Relaxed point defects in Mo2C (Pbcn)

Each is one defect in a periodic cell, named by the atoms that it adds and removes. Nearby atoms may have rearranged, and its site needn't be the most stable one. Unless it was free, the lattice is the bulk crystal's, which may come from another functional.

Er in place of one Mo atom (C16ErMo31), relaxed in r2SCAN:
48
Lattice="-4.7212 6.0534 5.2114 -4.7212 6.0534 -5.2114 -4.7212 -6.0534 -5.2114" pbc="T T T"
Mo -8.225 -0.787 -7.364
Mo -8.254 2.331 -7.375
C -7.088 0.758 -6.535
C -9.437 3.788 -6.482
Mo -5.974 5.247 -5.664
Mo -6.004 -3.706 -5.576
Mo -5.882 -0.741 -5.641
Mo -10.652 2.284 -5.617
Mo -5.911 2.282 -5.649
Mo -10.588 5.312 -5.642
Mo -8.283 0.745 -4.819
Mo -8.232 3.749 -4.776
C -7.079 -0.729 -3.942
C -9.442 2.255 -3.905
C -4.726 2.296 -3.923
C -11.722 5.224 -3.873
C -7.087 5.325 -3.893
C -4.817 -3.657 -3.833
Mo -5.857 0.73 -3.068
Mo -5.945 -2.242 -2.964
Mo -10.63 3.709 -2.997
Mo -5.905 3.798 -3.03
Mo -10.554 6.736 -2.995
Mo -5.92 6.816 -2.987
Mo -8.295 -0.731 -2.248
Mo -3.559 -0.728 -2.196
Mo -8.175 2.335 -2.24
Mo -3.526 2.272 -2.205
Mo -8.301 5.315 -2.179
Mo -8.257 8.346 -2.191
C -7.012 0.743 -1.406
C -2.352 0.757 -1.291
C -9.433 3.74 -1.289
C -4.721 3.761 -1.305
C -7.085 6.801 -1.3
C -9.43 9.837 -1.316
Mo -5.892 2.286 -0.455
Mo -5.88 5.306 -0.429
Er -8.365 0.728 0.405
Mo -3.572 0.737 0.42
Mo -8.284 3.827 0.443
Mo -3.511 3.768 0.421
Mo -8.27 6.803 0.425
Mo -8.195 9.766 0.401
C -4.746 2.265 1.302
C -7.057 5.322 1.313
Mo -5.942 3.735 2.182
Mo -5.86 6.768 2.216
